Relaxed structures from a DFT study of Ta in place of Nb at the 180° domain wall on (11-20) in R3c LiNbO3

They can include metastable forms and reference structures, such as a clean host or a free molecule. Learned potentials proposed many of the starting structures, and made any amorphous part.

The defect with the wall at one place (Li44Nb43O132Ta), relaxed in r2SCAN+rVV10:
220
Lattice="9.2254 2.9541 0 -9.2254 5.9081 0 4.6119 1.4767 28.1051" pbc="T T T"
O -1.581 2.258 0.293
O 3.047 4.891 0.336
O -6.193 5.212 0.295
O -1.567 7.846 0.336
O 3.14 2.042 0.625
O -1.473 4.997 0.624
Nb 4.091 3.533 1.249
Nb -0.524 6.49 1.246
Nb -2.818 3.511 1.301
Li 0.184 3.568 1.329
Li 7.049 3.573 1.296
Nb -7.433 6.466 1.3
Li -4.429 6.521 1.329
Li 2.435 6.527 1.297
O 5.46 4.982 1.96
O 0.847 7.937 1.96
O 5.448 2.271 2.208
O 0.835 5.225 2.209
O 0.87 1.928 2.268
O -3.743 4.881 2.268
O -1.431 3.391 2.825
O -6.044 6.346 2.825
O 3.172 3.75 2.922
O -1.441 6.704 2.922
O 7.779 3.506 3.162
O 3.166 6.46 3.162
Nb -0.532 2.035 3.828
Li 2.477 2.072 3.815
Nb -5.145 4.99 3.827
Li -2.134 5.026 3.815
Nb 1.767 4.992 3.838
Li 4.752 4.984 3.844
Nb -2.844 7.944 3.839
Li 0.139 7.936 3.843
O 0.868 3.49 4.506
O -3.745 6.444 4.506
O 0.868 0.775 4.741
O -3.745 3.729 4.741
O 5.505 3.394 4.831
O 0.893 6.349 4.831
O 3.199 4.871 5.386
O -1.413 7.825 5.385
O -1.439 2.252 5.476
O -6.051 5.206 5.476
O 3.174 2.013 5.71
O -1.439 4.967 5.71
Nb -2.839 3.511 6.389
Li 0.172 3.549 6.401
Nb 4.074 3.513 6.378
Li 7.058 3.505 6.374
Nb -7.451 6.465 6.389
Li -4.441 6.503 6.402
Nb -0.539 6.467 6.38
Li 2.445 6.459 6.373
O 5.472 4.983 7.055
O 0.859 7.937 7.056
O 5.478 2.273 7.294
O 0.865 5.227 7.294
O 0.876 1.914 7.392
O -3.737 4.869 7.392
O -1.436 3.405 7.949
O -6.049 6.359 7.949
O 3.14 3.747 8.008
O -1.473 6.702 8.008
O 7.765 3.506 8.257
O 3.153 6.459 8.256
Nb -0.511 2.033 8.913
Li 2.492 2.089 8.888
Nb -5.125 4.987 8.914
Li -2.124 5.045 8.888
Li 4.743 5.048 8.923
Li 0.128 8.003 8.92
Nb 6.393 2.059 8.971
Nb 1.784 5.009 8.969
O 0.833 3.519 9.593
O -3.78 6.474 9.593
O 5.35 3.414 9.883
O 9.951 3.734 9.922
O 0.739 6.368 9.88
O 5.338 6.689 9.922
O 3.067 4.854 10.51
O -1.545 7.807 10.51
O 7.67 5.173 10.551
O 3.057 8.127 10.551
O 2.96 2.113 10.84
O -1.651 5.067 10.839
Li 1.311 3.547 11.545
Li 8.277 3.534 11.51
Nb -2.597 3.573 11.461
Nb 4.306 3.6 11.522
Nb -7.212 6.528 11.462
Li -3.301 6.5 11.543
Li 3.664 6.489 11.511
Nb -0.302 6.552 11.514
O 5.252 5.086 12.174
O 0.639 8.038 12.174
O 0.657 1.889 12.424
O -3.956 4.843 12.425
O 5.229 2.229 12.479
O 0.618 5.183 12.479
O 2.917 3.722 13.039
O -1.694 6.673 13.037
O -1.689 3.36 13.143
O -6.301 6.313 13.143
O 7.55 3.61 13.378
O 2.937 6.564 13.381
Li 3.615 2.084 14.033
Li -0.996 5.039 14.035
Nb 2.017 5.081 14.045
Nb -2.588 8.028 14.041
Nb 4.338 8.028 14.05
Li 5.958 5.088 14.053
Nb 8.951 5.071 14.05
Li 1.341 8.038 14.056
O 0.614 3.625 14.718
O -3.999 6.583 14.718
O 5.232 3.395 14.948
O 0.616 6.344 14.95
O 9.826 3.726 15.054
O 5.21 6.68 15.054
O 7.521 5.19 15.619
O 2.91 8.145 15.619
O 2.916 4.857 15.689
O -1.698 7.816 15.684
O 2.924 2.145 15.938
O -1.695 5.1 15.934
Li 1.334 3.581 16.606
Nb 4.339 3.587 16.598
Li 8.247 3.578 16.606
Li -3.271 6.534 16.604
Nb -0.277 6.538 16.614
Li 3.64 6.531 16.596
Nb 6.648 6.536 16.598
Nb 2.034 9.489 16.6
O 5.214 5.103 17.268
O 0.608 8.057 17.268
O 9.841 4.87 17.515
O 5.223 7.824 17.515
O 5.227 2.249 17.594
O 0.608 5.198 17.588
O 2.912 3.721 18.164
O -1.7 6.682 18.157
O 7.52 6.345 18.256
O 2.912 9.298 18.257
O 7.529 3.633 18.504
O 2.916 6.582 18.498
Li 3.607 2.105 19.159
Li -0.985 5.062 19.154
Nb 2.032 5.056 19.161
Li 5.947 5.062 19.161
Nb 8.95 5.053 19.158
Ta -2.607 8.016 19.16
Li 1.324 8.015 19.163
Nb 4.338 8.008 19.158
O 0.607 3.628 19.819
O -3.996 6.584 19.817
O 5.225 3.381 20.065
O 0.609 6.344 20.064
O 9.834 3.725 20.158
O 5.217 6.677 20.157
O 7.525 5.199 20.737
O 2.915 8.155 20.732
O 2.923 4.869 20.803
O -1.692 7.817 20.805
O 2.912 2.148 21.052
O -1.701 5.1 21.052
Li 1.325 3.581 21.721
Nb 4.337 3.583 21.728
Li 8.249 3.576 21.711
Li -3.272 6.532 21.729
Nb -0.276 6.546 21.714
Li 3.642 6.539 21.716
Nb 6.65 6.538 21.719
Nb 2.036 9.491 21.72
O 5.225 5.098 22.385
O 0.615 8.057 22.386
O 9.834 4.86 22.634
O 5.219 7.812 22.634
O 5.214 2.238 22.704
O 0.6 5.197 22.703
O 2.905 3.727 23.264
O -1.71 6.68 23.27
O 7.537 6.348 23.376
O 2.927 9.304 23.376
O 7.532 3.628 23.604
O 2.919 6.582 23.603
Li 3.651 2.134 24.269
Li 5.925 5.038 24.29
Li -0.963 5.088 24.263
Nb 2.026 5.076 24.267
Nb 8.942 5.075 24.277
Nb -2.58 8.027 24.273
Li 1.311 7.992 24.288
Nb 4.33 8.03 24.28
O 0.632 3.609 24.941
O -3.98 6.564 24.943
O 5.229 3.359 25.179
O 0.618 6.314 25.18
O 9.837 3.719 25.283
O 5.225 6.674 25.283
O 7.537 5.183 25.843
O 2.924 8.137 25.842
O 2.961 4.842 25.893
O -1.649 7.799 25.899
O 12.171 5.085 26.147
O 7.558 8.04 26.147
Li 1.356 3.535 26.809
Li 8.232 3.548 26.78
Nb 11.227 3.599 26.803
Li -3.256 6.489 26.811
Li 3.617 6.5 26.777
Nb 6.617 6.553 26.806
Nb 4.318 3.577 26.858
Nb -0.293 6.529 26.861
O 5.266 5.068 27.482
O 0.655 8.021 27.483
O 5.362 2.221 27.77
O 9.986 4.852 27.811
O 0.75 5.173 27.77
O 5.375 7.807 27.812

The defect with the wall at one place (Li44Nb43O132Ta), relaxed in r2SCAN+rVV10:
220
Lattice="9.2254 2.9541 0 -9.2254 5.9081 0 4.6119 1.4767 28.1051" pbc="T T T"
O -1.568 2.26 0.291
O 3.057 4.895 0.334
O -6.18 5.215 0.293
O -1.556 7.847 0.334
O 3.152 2.048 0.622
O -1.459 5 0.624
Nb 4.1 3.541 1.246
Nb -0.514 6.495 1.248
Nb -2.81 3.518 1.3
Li 0.191 3.572 1.329
Li 7.063 3.579 1.293
Nb -7.423 6.472 1.298
Li -4.424 6.523 1.325
Li 2.449 6.533 1.297
O 5.474 4.984 1.957
O 0.861 7.939 1.957
O 5.457 2.271 2.206
O 0.847 5.228 2.212
O 0.883 1.933 2.261
O -3.73 4.886 2.261
O -1.418 3.395 2.821
O -6.031 6.351 2.821
O 3.189 3.755 2.924
O -1.422 6.709 2.927
O 7.789 3.505 3.163
O 3.176 6.46 3.165
Nb -0.523 2.04 3.826
Nb 6.387 2.045 3.833
Li 2.495 2.076 3.817
Nb -5.136 4.997 3.827
Li -2.117 5.033 3.817
Nb 1.781 4.995 3.839
Li 4.769 4.985 3.841
Li 0.159 7.939 3.835
O 0.887 3.488 4.501
O -3.725 6.442 4.5
O 0.882 0.767 4.729
O -3.73 3.723 4.728
O 5.516 3.391 4.834
O 0.901 6.344 4.84
O 3.207 4.874 5.402
O -1.408 7.834 5.403
O -1.413 2.257 5.471
O -6.027 5.21 5.471
O 3.193 2.014 5.718
O -1.417 4.973 5.721
Nb 1.773 0.58 6.385
Nb -2.843 3.534 6.385
Li 0.166 3.534 6.389
Nb 4.083 3.525 6.392
Li 7.079 3.543 6.379
Li -4.441 6.496 6.394
Nb -0.529 6.489 6.377
Li 2.484 6.491 6.384
O 5.508 4.971 7.052
O 0.896 7.922 7.053
O 5.5 2.255 7.298
O 0.886 5.202 7.301
O 0.893 1.916 7.371
O -3.718 4.872 7.368
O -1.41 3.393 7.947
O -6.026 6.347 7.946
O 3.198 3.727 8.04
O -1.418 6.688 8.04
O 7.805 3.486 8.288
O 3.2 6.443 8.286
Nb -0.53 2.064 8.946
Li 2.483 2.057 8.941
Ta 6.415 2.056 8.944
Nb -5.142 5.019 8.947
Li -2.14 5.01 8.942
Nb 1.775 5.016 8.944
Li 0.2 7.968 8.945
Li 4.791 5.009 8.952
O 0.891 3.489 9.604
O -3.723 6.439 9.599
O 10.121 3.727 9.847
O 5.512 6.681 9.848
O 5.507 3.39 9.945
O 0.894 6.351 9.94
O 3.199 4.873 10.516
O -1.421 7.821 10.51
O 7.81 5.201 10.588
O 3.192 8.155 10.59
O 3.199 2.013 10.836
O -1.407 4.968 10.836
Li 0.167 3.54 11.507
Nb 4.084 3.532 11.49
Li 7.079 3.537 11.499
Nb 10.998 3.536 11.505
Li -4.441 6.492 11.497
Nb -0.531 6.484 11.507
Li 2.472 6.49 11.498
Nb 6.385 6.49 11.505
O 5.502 4.972 12.168
O 0.883 7.926 12.166
O 5.505 2.255 12.418
O 0.891 5.215 12.414
O 0.896 1.927 12.484
O -3.715 4.882 12.485
O -1.405 3.391 13.05
O -6.02 6.345 13.05
O 3.19 3.726 13.152
O -1.426 6.676 13.156
O 7.805 3.488 13.385
O 3.193 6.445 13.385
Li 2.466 2.034 14.046
Li -2.152 4.984 14.051
Nb 1.789 4.991 14.059
Li 4.802 5.032 14.068
Nb 8.693 4.997 14.053
Nb -2.831 7.95 14.062
Li 0.187 7.986 14.071
Nb 4.081 7.952 14.053
O 0.869 3.506 14.722
O -3.745 6.461 14.726
O 10.107 3.757 14.961
O 5.494 6.711 14.961
O 5.5 3.398 15.066
O 0.889 6.348 15.064
O 3.188 4.887 15.624
O -1.423 7.841 15.624
O 7.761 5.227 15.678
O 3.149 8.181 15.679
O 3.166 2.032 15.93
O -1.447 4.984 15.929
Nb 4.109 3.517 16.589
Nb 11.016 3.542 16.641
Li 0.141 3.579 16.593
Li 7.107 3.572 16.561
Li -4.472 6.533 16.594
Nb -0.502 6.47 16.584
Li 2.495 6.524 16.559
Nb 6.403 6.498 16.643
O 5.457 5.002 17.264
O 0.845 7.957 17.263
O 5.349 2.262 17.594
O 9.973 4.896 17.553
O 0.737 5.215 17.594
O 5.36 7.85 17.553
O 3.066 3.702 18.223
O 7.692 6.335 18.18
O -1.546 6.656 18.221
O 3.079 9.289 18.182
O 7.584 3.596 18.511
O 2.971 6.55 18.512
Nb 2.021 5.059 19.134
Nb -2.59 8.012 19.133
Li 3.675 2.066 19.184
Li -0.938 5.02 19.182
Li 5.927 5.026 19.218
Nb 8.929 5.082 19.19
Li 1.316 7.98 19.217
Nb 4.314 8.037 19.192
O 0.651 3.609 19.848
O -3.961 6.563 19.848
O 5.277 3.367 20.096
O 0.664 6.322 20.096
O 9.853 3.71 20.155
O 5.24 6.664 20.156
O 7.541 5.201 20.712
O 2.928 8.155 20.712
O 2.94 4.842 20.809
O -1.672 7.796 20.809
O 2.946 2.132 21.048
O -1.667 5.086 21.048
Li 1.359 3.611 21.732
Nb 4.343 3.602 21.726
Li 8.244 3.566 21.703
Nb 11.255 3.605 21.717
Li 3.632 6.52 21.703
Li -3.254 6.566 21.733
Nb -0.27 6.556 21.727
Nb 6.642 6.558 21.715
O 5.244 5.101 22.395
O 0.631 8.056 22.395
O 9.856 4.863 22.628
O 5.243 7.817 22.629
O 5.217 2.244 22.719
O 0.605 5.198 22.719
O 2.911 3.721 23.272
O -1.702 6.675 23.273
O 7.55 6.34 23.363
O 2.938 9.295 23.363
O 7.55 3.624 23.597
O 2.938 6.579 23.597
Li 3.666 2.134 24.26
Li 5.939 5.043 24.291
Li -0.949 5.088 24.26
Nb 2.037 5.079 24.266
Nb 8.948 5.081 24.278
Nb -2.577 8.034 24.267
Li 1.326 7.997 24.291
Nb 4.337 8.034 24.278
O 0.64 3.608 24.944
O -3.972 6.562 24.944
O 5.247 3.364 25.182
O 0.634 6.318 25.182
O 9.849 3.723 25.28
O 5.236 6.677 25.28
O 7.548 5.187 25.837
O 2.935 8.14 25.836
O 2.972 4.844 25.895
O -1.641 7.798 25.896
O 12.184 5.085 26.143
O 7.571 8.04 26.143
Li 1.368 3.542 26.809
Li 8.236 3.549 26.775
Nb 11.236 3.605 26.801
Li -3.245 6.494 26.809
Li 3.623 6.503 26.775
Nb 6.624 6.559 26.804
Nb 4.327 3.582 26.859
Nb -0.285 6.535 26.858
O 5.28 5.072 27.481
O 0.666 8.026 27.48
O 5.373 2.223 27.768
O 10 4.856 27.809
O 0.761 5.177 27.768
O 5.388 7.809 27.811

The defect with the wall at one place (Li44Nb43O132Ta), relaxed in r2SCAN+rVV10:
220
Lattice="9.2254 2.9541 0 -9.2254 5.9081 0 4.6119 1.4767 28.1051" pbc="T T T"
O -1.582 2.258 0.294
O 3.045 4.893 0.336
O -6.194 5.212 0.294
O -1.568 7.846 0.336
O 3.139 2.043 0.624
O -1.474 4.997 0.624
Nb 4.09 3.535 1.246
Nb -0.524 6.489 1.247
Nb -2.818 3.511 1.302
Li 0.183 3.568 1.33
Li 7.048 3.573 1.295
Nb -7.431 6.465 1.302
Li -4.429 6.521 1.329
Li 2.435 6.527 1.296
O 5.459 4.984 1.96
O 0.847 7.938 1.96
O 5.446 2.272 2.208
O 0.834 5.226 2.209
O 0.87 1.929 2.268
O -3.743 4.883 2.268
O -1.43 3.392 2.825
O -6.043 6.346 2.824
O 3.171 3.751 2.922
O -1.442 6.705 2.922
O 7.778 3.507 3.16
O 3.166 6.461 3.162
Nb -0.532 2.035 3.827
Li 2.479 2.073 3.815
Nb -5.144 4.989 3.827
Li -2.135 5.027 3.814
Nb 1.769 4.99 3.838
Li 4.752 4.983 3.845
Nb -2.846 7.947 3.838
Li 0.139 7.937 3.842
O 0.867 3.491 4.507
O -3.746 6.446 4.506
O 0.868 0.775 4.741
O -3.745 3.73 4.741
O 5.506 3.395 4.831
O 0.894 6.349 4.832
O 3.2 4.872 5.385
O -1.413 7.827 5.384
O -1.439 2.252 5.476
O -6.051 5.206 5.476
O 3.174 2.014 5.71
O -1.438 4.969 5.709
Nb -2.837 3.511 6.389
Li 0.173 3.55 6.401
Nb 4.072 3.514 6.382
Li 7.055 3.506 6.373
Nb -7.45 6.465 6.389
Li -4.44 6.505 6.402
Nb -0.538 6.469 6.375
Li 2.447 6.459 6.372
O 5.472 4.984 7.055
O 0.859 7.938 7.056
O 5.478 2.275 7.294
O 0.864 5.227 7.294
O 0.877 1.916 7.39
O -3.736 4.869 7.392
O -1.435 3.406 7.948
O -6.048 6.359 7.949
O 3.141 3.75 8.009
O -1.472 6.702 8.006
O 7.767 3.507 8.254
O 3.152 6.46 8.258
Nb -0.508 2.031 8.911
Li 2.492 2.092 8.888
Nb -5.122 4.986 8.913
Li -2.118 5.044 8.885
Li 4.737 5.048 8.919
Li 0.13 7.999 8.927
Nb 6.399 2.055 8.969
Nb 1.774 5.018 8.971
O 0.835 3.52 9.593
O -3.78 6.475 9.593
O 5.354 3.415 9.881
O 9.954 3.736 9.92
O 0.736 6.367 9.884
O 5.337 6.689 9.923
O 3.071 4.853 10.512
O -1.542 7.811 10.506
O 7.672 5.173 10.55
O 3.058 8.128 10.551
O 2.966 2.113 10.84
O -1.653 5.068 10.838
Li 1.307 3.544 11.543
Li 8.27 3.536 11.52
Nb -2.594 3.571 11.459
Nb 4.306 3.605 11.509
Nb -7.21 6.527 11.46
Li -3.303 6.496 11.54
Li 3.664 6.491 11.512
Nb -0.312 6.556 11.532
O 5.252 5.085 12.174
O 0.642 8.041 12.174
O 0.658 1.889 12.423
O -3.958 4.843 12.425
O 5.24 2.232 12.482
O 0.621 5.183 12.476
O 2.921 3.717 13.038
O -1.693 6.678 13.037
O -1.692 3.362 13.142
O -6.302 6.314 13.143
O 7.552 3.614 13.388
O 2.939 6.563 13.383
Li 3.588 2.081 14.032
Ta 6.603 2.123 14.045
Li -0.999 5.035 14.034
Nb 2.02 5.069 14.044
Nb 8.945 5.061 14.047
Nb 4.335 8.019 14.048
Li 5.965 5.089 14.051
Li 1.345 8.04 14.054
O 0.611 3.626 14.711
O -3.992 6.583 14.711
O 5.238 3.388 14.949
O 0.623 6.348 14.948
O 9.829 3.727 15.055
O 5.211 6.679 15.054
O 7.523 5.192 15.624
O 2.913 8.147 15.621
O 2.915 4.857 15.686
O -1.698 7.805 15.689
O 2.92 2.146 15.935
O -1.693 5.096 15.936
Li 1.322 3.587 16.603
Nb 4.336 3.582 16.612
Li 8.248 3.57 16.595
Li -3.271 6.536 16.61
Nb -0.277 6.547 16.595
Li 3.64 6.532 16.598
Nb 6.649 6.537 16.603
Nb 2.034 9.491 16.603
O 5.214 5.101 17.269
O 0.604 8.06 17.27
O 9.839 4.872 17.517
O 5.224 7.825 17.516
O 5.215 2.245 17.59
O 0.6 5.204 17.59
O 2.91 3.724 18.161
O -1.705 6.678 18.167
O 7.522 6.344 18.261
O 2.911 9.3 18.26
O 7.525 3.63 18.498
O 2.913 6.585 18.497
Li 3.63 2.106 19.163
Li -0.98 5.062 19.155
Nb 2.028 5.065 19.156
Li 5.938 5.06 19.166
Nb 8.953 5.061 19.161
Nb -2.577 8.015 19.163
Li 1.325 8.015 19.164
Nb 4.341 8.016 19.162
O 0.606 3.629 19.824
O -4.006 6.584 19.826
O 5.214 3.39 20.064
O 0.603 6.345 20.065
O 9.827 3.723 20.158
O 5.215 6.678 20.158
O 7.522 5.199 20.734
O 2.909 8.153 20.733
O 2.916 4.87 20.802
O -1.695 7.826 20.808
O 2.907 2.149 21.053
O -1.704 5.103 21.053
Li 1.334 3.578 21.723
Nb 4.337 3.584 21.72
Li 8.254 3.584 21.716
Li -3.281 6.532 21.725
Nb -0.274 6.536 21.722
Li 3.639 6.536 21.714
Nb 6.646 6.537 21.719
Nb 2.033 9.49 21.719
O 5.223 5.101 22.385
O 0.611 8.054 22.386
O 9.83 4.859 22.634
O 5.218 7.814 22.634
O 5.213 2.239 22.702
O 0.601 5.191 22.703
O 2.902 3.727 23.267
O -1.71 6.68 23.268
O 7.536 6.348 23.375
O 2.923 9.302 23.375
O 7.53 3.628 23.604
O 2.918 6.582 23.604
Li 3.648 2.133 24.266
Li 5.922 5.038 24.288
Li -0.965 5.087 24.268
Nb 2.03 5.074 24.271
Nb 8.94 5.076 24.279
Nb -2.584 8.028 24.27
Li 1.31 7.992 24.288
Nb 4.328 8.03 24.278
O 0.63 3.61 24.942
O -3.983 6.564 24.942
O 5.228 3.36 25.179
O 0.615 6.314 25.179
O 9.835 3.72 25.284
O 5.223 6.674 25.283
O 7.535 5.183 25.843
O 2.922 8.137 25.843
O 2.962 4.843 25.897
O -1.651 7.797 25.896
O 12.169 5.085 26.148
O 7.557 8.04 26.147
Li 1.356 3.536 26.81
Li 8.229 3.546 26.778
Nb 11.227 3.598 26.804
Li -3.257 6.49 26.811
Li 3.617 6.5 26.778
Nb 6.614 6.553 26.805
Nb 4.319 3.574 26.86
Nb -0.294 6.529 26.86
O 5.266 5.067 27.482
O 0.653 8.022 27.483
O 5.362 2.22 27.77
O 9.985 4.854 27.811
O 0.749 5.175 27.77
O 5.372 7.808 27.811

The defect with the wall at one place (Li44Nb43O132Ta), relaxed in r2SCAN+rVV10:
220
Lattice="9.2254 2.9541 0 -9.2254 5.9081 0 4.6119 1.4767 28.1051" pbc="T T T"
O -1.579 2.257 0.292
O 3.042 4.895 0.339
O -6.192 5.211 0.292
O -1.571 7.849 0.339
O 3.14 2.045 0.625
O -1.472 4.999 0.625
Nb 4.087 3.541 1.245
Nb -0.527 6.496 1.245
Nb -2.817 3.514 1.306
Li 0.177 3.569 1.33
Li 7.047 3.578 1.296
Nb -7.43 6.468 1.306
Li -4.435 6.522 1.33
Li 2.434 6.531 1.297
O 5.462 4.982 1.959
O 0.849 7.936 1.959
O 5.442 2.271 2.213
O 0.829 5.224 2.213
O 0.872 1.93 2.261
O -3.741 4.884 2.261
O -1.427 3.391 2.82
O -6.04 6.345 2.82
O 3.176 3.755 2.93
O -1.436 6.708 2.93
O 7.776 3.502 3.164
O 3.163 6.456 3.165
Nb -0.532 2.032 3.83
Li 2.486 2.073 3.819
Nb -5.144 4.986 3.83
Li -2.126 5.027 3.818
Nb 1.764 4.991 3.834
Li 4.761 4.979 3.841
Nb -2.849 7.946 3.835
Li 0.147 7.934 3.84
O 0.873 3.486 4.504
O -3.74 6.441 4.504
O 0.873 0.767 4.73
O -3.74 3.721 4.73
O 5.503 3.387 4.843
O 0.89 6.341 4.844
O 3.192 4.876 5.407
O -1.421 7.83 5.407
O -1.431 2.252 5.467
O -6.045 5.206 5.467
O 3.184 2.017 5.718
O -1.429 4.971 5.718
Nb 1.763 0.576 6.392
Nb -2.849 3.531 6.391
Li 0.148 3.535 6.396
Nb 4.069 3.531 6.385
Li 7.065 3.534 6.378
Li -4.465 6.489 6.397
Nb -0.543 6.485 6.383
Li 2.454 6.487 6.378
O 5.49 4.971 7.056
O 0.877 7.926 7.057
O 5.488 2.252 7.308
O 0.874 5.207 7.308
O 0.885 1.923 7.368
O -3.727 4.876 7.367
O -1.416 3.388 7.931
O -6.029 6.341 7.931
O 3.178 3.723 8.045
O -1.434 6.676 8.045
O 7.791 3.488 8.269
O 3.179 6.441 8.27
Nb -0.542 2.037 8.939
Li 2.454 2.027 8.934
Nb -5.155 4.99 8.941
Li -2.159 4.981 8.935
Nb 1.77 4.99 8.947
Nb -2.838 7.941 8.945
Li 4.79 5.028 8.954
Li 0.179 7.979 8.96
O 0.855 3.503 9.611
O -3.756 6.457 9.61
O 10.095 3.755 9.843
O 5.483 6.71 9.843
O 5.491 3.394 9.952
O 0.876 6.346 9.954
O 3.177 4.885 10.514
O -1.434 7.841 10.512
O 7.747 5.224 10.562
O 3.136 8.178 10.562
O 3.157 2.027 10.815
O -1.459 4.984 10.817
Li 2.474 6.52 11.448
Nb 4.103 3.516 11.463
Nb 11.006 3.54 11.527
Li 0.13 3.58 11.478
Li 7.103 3.565 11.455
Li -4.485 6.534 11.478
Nb -0.519 6.472 11.478
Nb 6.395 6.492 11.528
O 5.443 5.001 12.15
O 0.835 7.953 12.148
O 0.734 1.94 12.432
O -3.881 4.894 12.433
O 5.345 2.258 12.477
O 0.728 5.216 12.48
O -1.551 3.38 13.064
O 3.06 3.695 13.108
O -6.161 6.332 13.065
O -1.557 6.659 13.113
O 7.572 3.596 13.406
O 2.96 6.545 13.402
Nb 2.007 5.038 14.017
Ta -2.628 8 14.03
Li 3.634 2.054 14.065
Li -0.952 5.011 14.069
Li 5.929 5.023 14.097
Nb 8.91 5.059 14.069
Li 1.308 7.973 14.099
Nb 4.301 8.016 14.068
O 0.637 3.605 14.721
O -3.966 6.563 14.72
O 5.276 3.36 14.982
O 9.849 3.709 15.036
O 0.66 6.32 14.985
O 5.233 6.662 15.034
O 7.534 5.199 15.601
O 2.925 8.154 15.598
O 2.924 4.834 15.698
O -1.685 7.788 15.707
O 2.938 2.132 15.936
O -1.674 5.085 15.937
Li 1.333 3.613 16.607
Nb 4.33 3.598 16.615
Li 8.225 3.556 16.592
Li 3.614 6.514 16.592
Li -3.268 6.561 16.618
Nb -0.278 6.559 16.604
Nb 6.639 6.555 16.605
Nb 2.025 9.507 16.604
O 5.224 5.105 17.273
O 0.617 8.062 17.278
O 9.847 4.871 17.508
O 5.232 7.824 17.507
O 5.207 2.249 17.61
O 0.593 5.205 17.612
O 2.907 3.717 18.172
O 7.527 6.337 18.25
O -1.708 6.671 18.178
O 2.916 9.291 18.249
O 7.53 3.627 18.496
O 2.919 6.58 18.494
Li 3.639 2.104 19.157
Li -0.971 5.06 19.152
Nb 2.026 5.064 19.156
Li 5.944 5.057 19.166
Nb 8.955 5.059 19.162
Nb -2.582 8.016 19.16
Li 1.331 8.012 19.166
Nb 4.342 8.014 19.162
O 0.605 3.623 19.828
O -4.008 6.577 19.829
O 5.218 3.392 20.071
O 0.608 6.347 20.072
O 9.832 3.721 20.153
O 5.219 6.676 20.153
O 7.526 5.2 20.728
O 2.913 8.153 20.727
O 2.912 4.869 20.806
O -1.699 7.825 20.81
O 2.91 2.146 21.052
O -1.702 5.101 21.052
Li 1.335 3.583 21.726
Nb 4.335 3.587 21.722
Li 8.249 3.581 21.717
Li -3.28 6.537 21.727
Nb -0.277 6.539 21.723
Li 3.635 6.534 21.715
Nb 6.648 6.537 21.719
Nb 2.035 9.491 21.72
O 5.224 5.104 22.385
O 0.612 8.057 22.386
O 9.833 4.858 22.634
O 5.221 7.813 22.633
O 5.21 2.241 22.705
O 0.598 5.194 22.706
O 2.9 3.727 23.268
O -1.712 6.681 23.269
O 7.539 6.348 23.374
O 2.926 9.302 23.374
O 7.53 3.63 23.605
O 2.918 6.584 23.605
Li 3.651 2.137 24.267
Li 5.92 5.036 24.288
Li -0.962 5.091 24.268
Nb 2.029 5.076 24.274
Nb 8.941 5.077 24.278
Nb -2.584 8.03 24.273
Li 1.307 7.99 24.288
Nb 4.329 8.031 24.278
O 0.631 3.608 24.944
O -3.982 6.563 24.943
O 5.228 3.359 25.179
O 0.615 6.313 25.179
O 9.837 3.72 25.284
O 5.224 6.674 25.284
O 7.537 5.184 25.845
O 2.924 8.138 25.845
O 2.964 4.844 25.896
O -1.649 7.798 25.896
O 12.17 5.085 26.149
O 7.557 8.039 26.148
Li 1.359 3.537 26.813
Li 8.228 3.545 26.78
Nb 11.225 3.599 26.801
Li -3.253 6.49 26.813
Li 3.616 6.499 26.78
Nb 6.613 6.553 26.803
Nb 4.321 3.573 26.864
Nb -0.293 6.528 26.864
O 5.267 5.068 27.483
O 0.654 8.023 27.483
O 5.365 2.219 27.77
O 9.985 4.855 27.815
O 0.752 5.173 27.769
O 5.372 7.808 27.815
